Relaxed structures from a DFT study of these cases:
- tricarbonyl(2,3-dimethylbutadiene)ruthenium adsorbed on a full inhibitor layer of ethanol (bound by EtOH → C2H5O* + ½ H2; 6.7 per nm²) on bare TiN(100)
- the reaction Ru(dmbd)(CO)3 → Ru(dmbd)(CO)2* + CO* (Ru(dmbd)(CO)3 = tricarbonyl(2,3-dimethylbutadiene)ruthenium) at a full inhibitor layer of ethanol (bound by EtOH → C2H5O* + ½ H2; 6.7 per nm²) on bare TiN(100)
- the reaction Ru(dmbd)(CO)3 → Ru(CO)3* + dmbd* (Ru(dmbd)(CO)3 = tricarbonyl(2,3-dimethylbutadiene)ruthenium) at a full inhibitor layer of ethanol (bound by EtOH → C2H5O* + ½ H2; 6.7 per nm²) on bare TiN(100)
- the reaction [C2H5O]* + Ru(dmbd)(CO)3 → [C2H5O]Ru(dmbd)(CO)2* + CO (Ru(dmbd)(CO)3 = tricarbonyl(2,3-dimethylbutadiene)ruthenium) at a full inhibitor layer of ethanol (bound by EtOH → C2H5O* + ½ H2; 6.7 per nm²) on bare TiN(100)
- tricarbonyl(2,3-dimethylbutadiene)ruthenium adsorbed on a full inhibitor layer of ethanol (bound by EtOH → C2H5O* + ½ H2; 6.7 per nm²), less one molecule per cell, on bare TiN(100)
- the reaction Ru(dmbd)(CO)3 → Ru(dmbd)(CO)2* + CO* (Ru(dmbd)(CO)3 = tricarbonyl(2,3-dimethylbutadiene)ruthenium) at a full inhibitor layer of ethanol (bound by EtOH → C2H5O* + ½ H2; 6.7 per nm²), less one molecule per cell, on bare TiN(100)
- the reaction Ru(dmbd)(CO)3 → Ru(CO)3* + dmbd* (Ru(dmbd)(CO)3 = tricarbonyl(2,3-dimethylbutadiene)ruthenium) at a full inhibitor layer of ethanol (bound by EtOH → C2H5O* + ½ H2; 6.7 per nm²), less one molecule per cell, on bare TiN(100)
- the reaction [C2H5O]* + Ru(dmbd)(CO)3 → [C2H5O]Ru(dmbd)(CO)2* + CO (Ru(dmbd)(CO)3 = tricarbonyl(2,3-dimethylbutadiene)ruthenium) at a full inhibitor layer of ethanol (bound by EtOH → C2H5O* + ½ H2; 6.7 per nm²), less one molecule per cell, on bare TiN(100)

They can include metastable forms and reference structures, such as a clean host or a free molecule. Learned potentials proposed many of the starting structures, and made any amorphous part.

A slab (C24H60N80O12Ti80), relaxed in r2SCAN+rVV10 with the first 80 atoms held:
256
Lattice="13.3585 0 0 0 13.3585 0 0 0 25" pbc="T T F"
N 0 0 6
N 6.679 0 6
Ti 4.676 0.668 6
Ti 11.355 0.668 6
N 2.672 1.336 6
N 9.351 1.336 6
Ti 0.668 2.004 6
Ti 7.347 2.004 6
N 5.343 2.672 6
N 12.023 2.672 6
Ti 3.34 3.34 6
Ti 10.019 3.34 6
N 1.336 4.008 6
N 8.015 4.008 6
Ti 6.011 4.676 6
Ti 12.691 4.676 6
N 4.008 5.343 6
N 10.687 5.343 6
Ti 2.004 6.011 6
Ti 8.683 6.011 6
N 0 6.679 6
N 6.679 6.679 6
Ti 4.676 7.347 6
Ti 11.355 7.347 6
N 2.672 8.015 6
N 9.351 8.015 6
Ti 0.668 8.683 6
Ti 7.347 8.683 6
N 5.343 9.351 6
N 12.023 9.351 6
Ti 3.34 10.019 6
Ti 10.019 10.019 6
N 1.336 10.687 6
N 8.015 10.687 6
Ti 6.011 11.355 6
Ti 12.691 11.355 6
N 4.008 12.023 6
N 10.687 12.023 6
Ti 2.004 12.691 6
Ti 8.683 12.691 6
Ti 0 0 8.112
Ti 6.679 0 8.112
N 4.676 0.668 8.112
N 11.355 0.668 8.112
Ti 2.672 1.336 8.112
Ti 9.351 1.336 8.112
N 0.668 2.004 8.112
N 7.347 2.004 8.112
Ti 5.343 2.672 8.112
Ti 12.023 2.672 8.112
N 3.34 3.34 8.112
N 10.019 3.34 8.112
Ti 1.336 4.008 8.112
Ti 8.015 4.008 8.112
N 6.011 4.676 8.112
N 12.691 4.676 8.112
Ti 4.008 5.343 8.112
Ti 10.687 5.343 8.112
N 2.004 6.011 8.112
N 8.683 6.011 8.112
Ti 0 6.679 8.112
Ti 6.679 6.679 8.112
N 4.676 7.347 8.112
N 11.355 7.347 8.112
Ti 2.672 8.015 8.112
Ti 9.351 8.015 8.112
N 0.668 8.683 8.112
N 7.347 8.683 8.112
Ti 5.343 9.351 8.112
Ti 12.023 9.351 8.112
N 3.34 10.019 8.112
N 10.019 10.019 8.112
Ti 1.336 10.687 8.112
Ti 8.015 10.687 8.112
N 6.011 11.355 8.112
N 12.691 11.355 8.112
Ti 4.008 12.023 8.112
Ti 10.687 12.023 8.112
N 2.004 12.691 8.112
N 8.683 12.691 8.112
Ti 4.673 0.636 10.218
Ti 11.356 0.689 10.225
N 9.351 1.335 10.243
Ti 0.67 2.005 10.227
Ti 7.352 2.004 10.229
N 5.346 2.67 10.242
Ti 3.341 3.327 10.227
Ti 10.03 3.365 10.224
N 1.333 4.018 10.238
Ti 12.651 4.644 10.217
Ti 6.013 4.709 10.219
Ti 2.04 6.036 10.216
Ti 8.672 5.975 10.219
N 0.001 6.667 10.238
Ti 4.664 7.317 10.219
Ti 11.35 7.363 10.222
N 9.347 8.014 10.242
Ti 0.666 8.682 10.218
Ti 7.349 8.686 10.222
N 5.346 9.35 10.24
Ti 3.342 10.007 10.218
Ti 10.027 10.045 10.221
N 1.332 10.696 10.235
Ti 12.65 11.326 10.213
Ti 6.024 11.389 10.214
Ti 2.048 12.71 10.213
Ti 8.68 12.652 10.225
N 0.005 13.347 10.239
N 6.688 0.005 10.259
N 2.676 1.337 10.258
N 12.024 2.669 10.262
N 8.012 4.001 10.263
N 4.008 5.334 10.265
N 10.682 5.352 10.268
N 6.679 6.685 10.258
N 2.671 8.02 10.255
N 12.019 9.347 10.256
N 8.015 10.681 10.263
N 4.014 12.012 10.261
N 10.686 12.032 10.268
Ti 13.357 0.021 12.207
Ti 9.365 1.345 12.216
Ti 5.34 2.669 12.21
Ti 1.339 3.987 12.21
Ti 13.355 6.695 12.206
Ti 9.35 8.023 12.215
Ti 5.34 9.347 12.208
Ti 1.336 10.676 12.203
N 4.684 0.67 12.306
N 11.374 0.689 12.296
N 0.676 1.999 12.326
N 7.35 2.001 12.302
N 3.337 3.327 12.313
N 10.025 3.329 12.32
N 6.008 4.665 12.307
N 12.699 4.681 12.321
N 1.985 6.01 12.326
N 8.666 6.023 12.294
N 4.665 7.361 12.299
N 11.359 7.364 12.305
N 0.663 8.683 12.301
N 7.345 8.686 12.29
N 3.336 10.007 12.307
N 10.024 10.009 12.317
N 6.015 11.345 12.286
N 12.705 11.355 12.322
N 1.993 12.67 12.308
N 8.685 12.699 12.3
Ti 3.987 5.346 12.546
Ti 10.688 5.343 12.523
Ti 6.687 6.681 12.547
Ti 4.029 12.006 12.547
Ti 10.704 12.016 12.527
Ti 6.703 -0.001 12.567
Ti 2.69 1.309 12.554
Ti 12.035 2.689 12.64
Ti 7.994 4.006 12.561
Ti 2.668 8.025 12.571
Ti 12.02 9.345 12.59
Ti 8.002 10.673 12.602
O 10.59 5.568 14.339
O 10.693 12.283 14.346
O 6.662 0.116 14.379
O 2.672 1.286 14.375
O 12.083 2.76 14.444
O 7.99 3.913 14.367
O 3.991 5.215 14.367
O 6.619 6.85 14.354
O 2.56 8.022 14.385
O 12.138 9.4 14.411
O 7.929 10.641 14.369
O 3.965 11.883 14.356
H 10.285 0.93 14.524
H 10.01 7.518 14.658
H 5.998 8.738 14.873
H 4.427 3.315 14.985
H 0.679 9.882 14.993
H 2.709 10.399 14.973
H 4.885 0.772 15.143
H 6.184 1.985 15.053
H 12.706 5.353 15.107
C 9.922 6.513 15.127
H 12.84 11.199 15.085
C 10.139 13.338 15.077
H 0.905 1.91 15.155
H 0.796 4.328 15.153
H 5.718 4.518 15.205
H 2.026 6.259 15.25
H 8.856 6.26 15.166
H 4.84 7.425 15.166
H 0.756 7.506 15.212
C 5.902 7.688 15.217
H 2.137 12.069 15.244
H 9.058 13.184 15.18
C 5.961 0.93 15.284
H 8.395 2.131 15.279
H 2.257 3.038 15.314
H 9.701 3.326 15.284
C 4.635 4.36 15.274
C 12.996 10.125 15.259
C 3.021 11.411 15.273
C 1.976 1.978 15.367
C 8.619 3.202 15.395
C 1.835 7.331 15.367
C 13.208 4.552 15.646
C 12.314 3.33 15.704
C 7.888 10.754 15.757
H 10.011 10.634 15.934
H 7.802 11.813 16.016
H 11.352 3.612 16.147
H 9.199 9.085 16.106
H 6.981 10.258 16.127
H 11.885 0.289 16.291
C 10.812 0.136 16.426
H 12.751 2.563 16.355
C 9.135 10.144 16.357
C 10.533 6.596 16.514
H 11.557 6.965 16.46
C 6.428 7.573 16.635
C 6.357 0.634 16.718
C 4.146 4.594 16.692
H 0.076 4.899 16.659
H 7.468 7.895 16.694
C 12.761 9.801 16.72
H 4.446 10.673 16.71
C 3.6 11.364 16.674
C 2.277 1.445 16.754
C 8.157 3.684 16.757
H 3.068 4.431 16.77
C 2.244 7.786 16.754
H 1.952 0.408 16.85
H 7.426 0.792 16.876
H 7.093 3.488 16.9
H 8.322 4.758 16.857
H 3.312 7.623 16.903
H 12.95 8.747 16.924
H 2.039 8.848 16.893
H 10.405 1.002 16.955
H 3.347 1.494 16.963
H 4.356 5.616 17.006
H 10.539 5.61 16.984
H 6.375 6.536 16.971
H 11.735 10.026 17.006
H 3.945 12.353 16.976
H 10.662 12.607 17.043
H 6.118 12.959 16.973
H 9.958 7.273 17.149
H 5.837 8.19 17.317
H 0.076 10.397 17.344
H 5.813 1.29 17.403
H 4.646 3.912 17.385
H 9.136 10.248 17.445
H 2.847 11.027 17.39
H 1.754 2.042 17.506
H 8.709 3.172 17.549
H 1.699 7.225 17.518

A slab (C31H65N80O14RuTi80), relaxed in r2SCAN+rVV10 with the first 80 atoms held:
271
Lattice="13.3585 0 0 0 13.3585 0 0 0 30" pbc="T T F"
N 0 0 6
N 6.679 0 6
Ti 4.676 0.668 6
Ti 11.355 0.668 6
N 2.672 1.336 6
N 9.351 1.336 6
Ti 0.668 2.004 6
Ti 7.347 2.004 6
N 5.343 2.672 6
N 12.023 2.672 6
Ti 3.34 3.34 6
Ti 10.019 3.34 6
N 1.336 4.008 6
N 8.015 4.008 6
Ti 6.011 4.676 6
Ti 12.691 4.676 6
N 4.008 5.343 6
N 10.687 5.343 6
Ti 2.004 6.011 6
Ti 8.683 6.011 6
N 0 6.679 6
N 6.679 6.679 6
Ti 4.676 7.347 6
Ti 11.355 7.347 6
N 2.672 8.015 6
N 9.351 8.015 6
Ti 0.668 8.683 6
Ti 7.347 8.683 6
N 5.343 9.351 6
N 12.023 9.351 6
Ti 3.34 10.019 6
Ti 10.019 10.019 6
N 1.336 10.687 6
N 8.015 10.687 6
Ti 6.011 11.355 6
Ti 12.691 11.355 6
N 4.008 12.023 6
N 10.687 12.023 6
Ti 2.004 12.691 6
Ti 8.683 12.691 6
Ti 0 0 8.112
Ti 6.679 0 8.112
N 4.676 0.668 8.112
N 11.355 0.668 8.112
Ti 2.672 1.336 8.112
Ti 9.351 1.336 8.112
N 0.668 2.004 8.112
N 7.347 2.004 8.112
Ti 5.343 2.672 8.112
Ti 12.023 2.672 8.112
N 3.34 3.34 8.112
N 10.019 3.34 8.112
Ti 1.336 4.008 8.112
Ti 8.015 4.008 8.112
N 6.011 4.676 8.112
N 12.691 4.676 8.112
Ti 4.008 5.343 8.112
Ti 10.687 5.343 8.112
N 2.004 6.011 8.112
N 8.683 6.011 8.112
Ti 0 6.679 8.112
Ti 6.679 6.679 8.112
N 4.676 7.347 8.112
N 11.355 7.347 8.112
Ti 2.672 8.015 8.112
Ti 9.351 8.015 8.112
N 0.668 8.683 8.112
N 7.347 8.683 8.112
Ti 5.343 9.351 8.112
Ti 12.023 9.351 8.112
N 3.34 10.019 8.112
N 10.019 10.019 8.112
Ti 1.336 10.687 8.112
Ti 8.015 10.687 8.112
N 6.011 11.355 8.112
N 12.691 11.355 8.112
Ti 4.008 12.023 8.112
Ti 10.687 12.023 8.112
N 2.004 12.691 8.112
N 8.683 12.691 8.112
Ti 4.675 0.64 10.221
Ti 11.362 0.71 10.216
N 9.349 1.332 10.243
Ti 0.669 2.005 10.22
Ti 7.351 2.007 10.23
N 5.346 2.673 10.246
Ti 3.341 3.334 10.225
Ti 10.024 3.366 10.225
N 1.333 4.021 10.238
Ti 12.651 4.642 10.217
Ti 6.018 4.711 10.223
Ti 2.042 6.04 10.218
Ti 8.677 5.979 10.229
N 0.003 6.668 10.237
Ti 4.668 7.319 10.222
Ti 11.353 7.362 10.223
N 9.346 8.005 10.237
Ti 0.667 8.684 10.219
Ti 7.348 8.681 10.225
N 5.343 9.35 10.245
Ti 3.335 10.01 10.222
Ti 10.018 10.019 10.222
N 1.339 10.699 10.23
Ti 12.681 11.316 10.217
Ti 6.016 11.384 10.221
N 10.683 12.033 10.238
Ti 2.041 12.721 10.212
Ti 8.645 12.657 10.212
N 0.002 13.349 10.236
N 6.678 0.005 10.265
N 2.676 1.343 10.257
N 12.02 2.67 10.263
N 8.013 4.002 10.264
N 4.01 5.337 10.268
N 10.684 5.352 10.267
N 6.682 6.685 10.264
N 2.674 8.021 10.257
N 12.021 9.346 10.255
N 8.011 10.678 10.259
N 4.01 12.016 10.266
Ti 13.35 0.018 12.209
Ti 9.359 1.331 12.216
Ti 5.342 2.668 12.215
Ti 1.33 3.993 12.215
Ti 13.356 6.703 12.206
Ti 9.362 8.028 12.22
Ti 5.34 9.35 12.212
Ti 1.328 10.679 12.209
Ti 10.693 12.006 12.213
N 4.671 0.682 12.315
N 11.35 0.652 12.342
N 0.664 2.004 12.296
N 7.348 1.998 12.301
N 3.334 3.332 12.311
N 10.028 3.325 12.309
N 6.019 4.665 12.311
N 12.701 4.678 12.317
N 1.988 6.016 12.329
N 8.68 6.017 12.303
N 4.67 7.363 12.312
N 11.365 7.367 12.313
N 0.661 8.687 12.306
N 7.346 8.689 12.31
N 3.334 10.01 12.305
N 10.031 10.016 12.315
N 6.015 11.336 12.306
N 12.692 11.367 12.335
N 1.987 12.691 12.315
N 8.697 12.69 12.325
Ti 10.708 5.335 12.535
Ti 3.99 5.353 12.546
Ti 3.99 12.03 12.539
Ti 2.672 1.345 12.557
Ti 12.026 2.661 12.607
Ti 8.007 4.006 12.563
Ti 6.696 6.679 12.573
Ti 2.672 8.03 12.574
Ti 12.025 9.356 12.584
Ti 8.006 10.67 12.566
Ti 6.694 13.352 12.565
O 6.655 0.093 14.371
O 2.521 1.307 14.379
O 12.094 2.65 14.406
O 8.075 3.847 14.371
O 4.023 5.184 14.364
O 10.692 5.533 14.356
O 6.679 6.805 14.371
O 2.558 8.022 14.395
O 12.167 9.464 14.415
O 8.134 10.662 14.379
O 3.997 11.861 14.355
H 10.078 7.477 14.671
H 4.388 3.214 14.785
H 4.337 9.894 14.812
H 13.341 4.965 14.927
H 13.005 11.262 14.936
H 0.62 0.798 14.962
H 8.498 1.957 15.044
H 9.852 3.107 15.045
H 0.736 9.86 15.011
H 10.038 11.131 14.973
H 1.16 3.617 15.063
H 5.722 4.352 15.137
H 1.989 6.212 15.138
H 0.723 7.469 15.13
H 6.402 8.685 15.12
H 1.844 12.859 15.052
C 1.673 0.573 15.22
H 6.207 1.903 15.207
C 8.78 3.007 15.246
C 4.633 4.217 15.178
C 10.071 6.485 15.173
C 13.061 10.198 15.211
C 4.545 10.9 15.215
H 4.919 0.679 15.273
H 9.022 6.201 15.317
C 1.798 7.276 15.31
H 5.032 7.554 15.307
H 5.636 11.037 15.253
C 8.993 11.271 15.302
H 8.782 12.349 15.323
C 6.002 0.833 15.368
C 6.127 7.643 15.35
C 0.292 4.107 15.525
C 12.493 3.139 15.65
H 11.64 3.647 16.12
O 11.449 13.224 16.08
H 12.769 2.291 16.291
H 11.848 6.915 16.303
H 0.6 4.47 16.51
C 10.811 6.626 16.489
H 2.848 10.87 16.538
H 3.052 4.153 16.645
C 4.132 4.305 16.607
C 3.931 11.001 16.598
C 6.497 0.42 16.739
C 1.927 0.91 16.674
C 8.473 3.357 16.689
C 6.644 7.278 16.729
C 2.155 7.64 16.737
H 9.088 9.603 16.663
C 12.743 10.042 16.685
C 8.812 10.659 16.677
H 7.57 0.598 16.827
H 7.717 7.461 16.803
H 2.964 0.686 16.934
H 1.744 1.968 16.872
H 7.405 3.257 16.897
H 8.769 4.386 16.9
H 6.462 6.222 16.937
H 3.214 7.442 16.918
H 1.965 8.696 16.933
H 11.725 10.378 16.889
H 6.315 12.717 16.91
H 4.359 5.282 17.036
H 10.807 5.683 17.041
H 12.835 9.002 17
H 7.769 10.74 16.991
H 4.136 11.976 17.043
H 10.348 7.395 17.112
C 11.332 0.077 17.2
H 4.609 3.536 17.221
H 1.27 0.316 17.313
H 4.336 10.225 17.253
H 0.077 10.648 17.279
H 9.019 2.692 17.364
H 1.567 7.045 17.44
H 9.435 11.176 17.412
H 5.992 0.99 17.523
H 6.141 7.878 17.493
C 11.366 2.305 19.028
O 11.531 3.439 19.019
Ru 11.181 0.405 19.086
H 0.272 12.514 19.229
C 9.281 0.47 19.296
H 12.149 11.201 19.31
O 8.156 0.457 19.515
H 0.641 0.91 19.525
C 13.29 0.099 19.64
H 10.392 11.045 19.745
C 11.283 11.663 19.764
C 12.497 0.115 20.841
C 11.437 12.524 20.905
H 13.276 1.988 21.52
H 9.539 12.005 21.748
C 12.76 1.117 21.924
C 10.486 12.445 22.062
H 11.853 1.455 22.423
H 10.282 0.056 22.514
H 0.055 0.673 22.682
H 10.906 11.796 22.835

A slab (C31H65N80O14RuTi80), relaxed in r2SCAN+rVV10 with the first 80 atoms held:
271
Lattice="13.3585 0 0 0 13.3585 0 0 0 30" pbc="T T F"
N 0 0 6
N 6.679 0 6
Ti 4.676 0.668 6
Ti 11.355 0.668 6
N 2.672 1.336 6
N 9.351 1.336 6
Ti 0.668 2.004 6
Ti 7.347 2.004 6
N 5.343 2.672 6
N 12.023 2.672 6
Ti 3.34 3.34 6
Ti 10.019 3.34 6
N 1.336 4.008 6
N 8.015 4.008 6
Ti 6.011 4.676 6
Ti 12.691 4.676 6
N 4.008 5.343 6
N 10.687 5.343 6
Ti 2.004 6.011 6
Ti 8.683 6.011 6
N 0 6.679 6
N 6.679 6.679 6
Ti 4.676 7.347 6
Ti 11.355 7.347 6
N 2.672 8.015 6
N 9.351 8.015 6
Ti 0.668 8.683 6
Ti 7.347 8.683 6
N 5.343 9.351 6
N 12.023 9.351 6
Ti 3.34 10.019 6
Ti 10.019 10.019 6
N 1.336 10.687 6
N 8.015 10.687 6
Ti 6.011 11.355 6
Ti 12.691 11.355 6
N 4.008 12.023 6
N 10.687 12.023 6
Ti 2.004 12.691 6
Ti 8.683 12.691 6
Ti 0 0 8.112
Ti 6.679 0 8.112
N 4.676 0.668 8.112
N 11.355 0.668 8.112
Ti 2.672 1.336 8.112
Ti 9.351 1.336 8.112
N 0.668 2.004 8.112
N 7.347 2.004 8.112
Ti 5.343 2.672 8.112
Ti 12.023 2.672 8.112
N 3.34 3.34 8.112
N 10.019 3.34 8.112
Ti 1.336 4.008 8.112
Ti 8.015 4.008 8.112
N 6.011 4.676 8.112
N 12.691 4.676 8.112
Ti 4.008 5.343 8.112
Ti 10.687 5.343 8.112
N 2.004 6.011 8.112
N 8.683 6.011 8.112
Ti 0 6.679 8.112
Ti 6.679 6.679 8.112
N 4.676 7.347 8.112
N 11.355 7.347 8.112
Ti 2.672 8.015 8.112
Ti 9.351 8.015 8.112
N 0.668 8.683 8.112
N 7.347 8.683 8.112
Ti 5.343 9.351 8.112
Ti 12.023 9.351 8.112
N 3.34 10.019 8.112
N 10.019 10.019 8.112
Ti 1.336 10.687 8.112
Ti 8.015 10.687 8.112
N 6.011 11.355 8.112
N 12.691 11.355 8.112
Ti 4.008 12.023 8.112
Ti 10.687 12.023 8.112
N 2.004 12.691 8.112
N 8.683 12.691 8.112
Ti 4.676 0.64 10.221
Ti 11.363 0.71 10.216
N 9.35 1.332 10.242
Ti 0.67 2.005 10.221
Ti 7.352 2.008 10.228
N 5.347 2.674 10.245
Ti 3.342 3.334 10.223
Ti 10.025 3.366 10.225
N 1.333 4.021 10.238
Ti 12.651 4.641 10.216
Ti 6.019 4.713 10.222
Ti 2.042 6.041 10.218
Ti 8.678 5.978 10.228
N 0.003 6.668 10.237
Ti 4.668 7.32 10.222
Ti 11.354 7.362 10.222
N 9.346 8.005 10.235
Ti 0.665 8.688 10.224
Ti 7.346 8.68 10.222
N 5.341 9.351 10.245
Ti 3.331 10.01 10.225
Ti 10.022 10.018 10.222
N 1.339 10.699 10.233
Ti 12.682 11.313 10.221
Ti 6.014 11.385 10.22
N 10.684 12.033 10.238
Ti 2.039 12.72 10.217
Ti 8.645 12.658 10.21
N 0.003 13.349 10.237
N 6.678 0.006 10.264
N 2.677 1.343 10.257
N 12.021 2.67 10.264
N 8.014 4.002 10.264
N 4.011 5.338 10.267
N 10.684 5.352 10.266
N 6.682 6.685 10.263
N 2.673 8.022 10.259
N 12.02 9.346 10.257
N 8.011 10.678 10.258
N 4.008 12.016 10.267
Ti 13.353 0.022 12.21
Ti 9.36 1.331 12.215
Ti 5.346 2.669 12.213
Ti 1.33 3.995 12.214
Ti 13.354 6.703 12.206
Ti 9.361 8.027 12.215
Ti 5.339 9.35 12.212
Ti 1.318 10.678 12.22
Ti 10.695 12.005 12.212
N 4.675 0.682 12.313
N 11.351 0.653 12.34
N 0.666 2.004 12.299
N 7.35 1.999 12.3
N 3.338 3.336 12.306
N 10.029 3.324 12.31
N 6.021 4.665 12.311
N 12.702 4.677 12.317
N 1.988 6.016 12.329
N 8.681 6.017 12.304
N 4.671 7.364 12.313
N 11.362 7.362 12.304
N 0.657 8.686 12.31
N 7.345 8.688 12.305
N 3.333 10.01 12.307
N 10.031 10.015 12.311
N 6.014 11.338 12.302
N 12.688 11.364 12.339
N 1.987 12.695 12.329
N 8.7 12.691 12.32
Ti 10.709 5.334 12.533
Ti 3.992 5.352 12.545
Ti 8.003 10.67 12.546
Ti 3.989 12.03 12.537
Ti 2.677 1.352 12.557
Ti 12.028 2.66 12.609
Ti 8.008 4.006 12.564
Ti 6.696 6.682 12.576
Ti 2.673 8.03 12.569
Ti 12.02 9.351 12.623
Ti 6.696 13.354 12.563
O 6.679 0.093 14.37
O 2.581 1.369 14.378
O 12.1 2.641 14.409
O 8.073 3.853 14.373
O 4.025 5.19 14.361
O 10.702 5.519 14.356
O 6.685 6.802 14.374
O 2.559 8.03 14.396
O 12.048 9.351 14.434
O 8.114 10.652 14.361
O 4.021 11.849 14.357
H 10.093 7.457 14.706
H 4.375 3.228 14.834
H 4.435 9.888 14.782
H 13.326 4.957 14.934
H 10.024 11.134 14.915
H 0.166 11.546 14.867
H 1.173 3.63 15.036
H 1.232 10.116 15.031
H 0.76 0.762 15.095
H 8.533 1.973 15.052
H 9.858 3.157 15.072
H 5.721 4.365 15.149
H 2.012 6.211 15.134
H 0.713 7.428 15.06
H 5.738 11.058 15.135
H 6.203 1.887 15.228
C 4.63 4.24 15.199
C 10.076 6.456 15.187
H 6.423 8.659 15.183
C 4.651 10.899 15.174
H 2.079 12.924 15.18
C 1.837 0.627 15.304
H 4.955 0.627 15.32
C 8.786 3.03 15.257
H 9.024 6.173 15.313
C 1.786 7.271 15.287
H 5.05 7.531 15.346
C 8.99 11.197 15.3
C 6.035 0.81 15.388
C 6.145 7.613 15.383
H 8.748 12.259 15.442
C 0.304 4.1 15.517
C 0.409 10.682 15.486
C 12.524 3.109 15.652
C 12.542 9.805 15.659
O 11.596 13.162 15.807
H 11.676 3.591 16.157
H 11.75 10.365 16.176
H 12.832 2.252 16.268
H 12.781 8.938 16.29
H 11.847 6.822 16.351
H 0.624 4.457 16.5
C 10.8 6.557 16.516
H 9.169 9.39 16.452
H 0.758 11.057 16.453
C 4.136 4.377 16.626
C 8.893 10.436 16.607
H 3.073 10.759 16.637
C 4.141 10.978 16.6
C 6.58 0.404 16.742
C 2.148 1.064 16.72
C 8.45 3.372 16.697
H 3.056 4.23 16.673
C 6.67 7.202 16.747
C 2.07 7.655 16.726
H 7.642 0.644 16.816
H 7.743 7.387 16.824
H 3.214 0.944 16.924
H 1.884 2.111 16.88
H 7.383 3.238 16.892
H 8.708 4.411 16.907
H 6.495 6.138 16.919
H 3.129 7.505 16.949
H 1.827 8.702 16.915
H 6.466 12.688 16.896
C 11.527 13.213 16.95
H 4.366 5.369 17.019
H 10.767 5.605 17.049
H 7.87 10.471 16.991
H 4.304 11.975 17.013
H 10.346 7.324 17.149
H 4.663 10.251 17.229
H 4.613 3.63 17.266
H 1.588 0.452 17.426
H 9.01 2.73 17.382
H 1.483 7.032 17.407
H 9.56 10.869 17.354
H 6.057 0.927 17.548
H 6.167 7.771 17.533
H 12.721 10.849 18.692
H 0.642 12.332 18.916
Ru 11.398 13.249 18.864
H 11.001 10.364 19.025
C 11.381 1.789 19.058
C 9.503 13.078 19.068
O 11.426 2.928 19.186
C 11.788 11.093 19.186
O 8.386 12.933 19.281
H 0.747 0.687 19.511
C 0.157 13.138 19.456
C 11.793 11.755 20.459
C 12.702 12.842 20.605
H 9.974 10.835 21.112
C 10.836 11.347 21.539
H 13.191 1.298 21.627
C 12.796 0.308 21.854
H 10.48 12.187 22.133
H 11.332 10.644 22.215
H 11.84 0.426 22.36
H 0.132 13.191 22.554
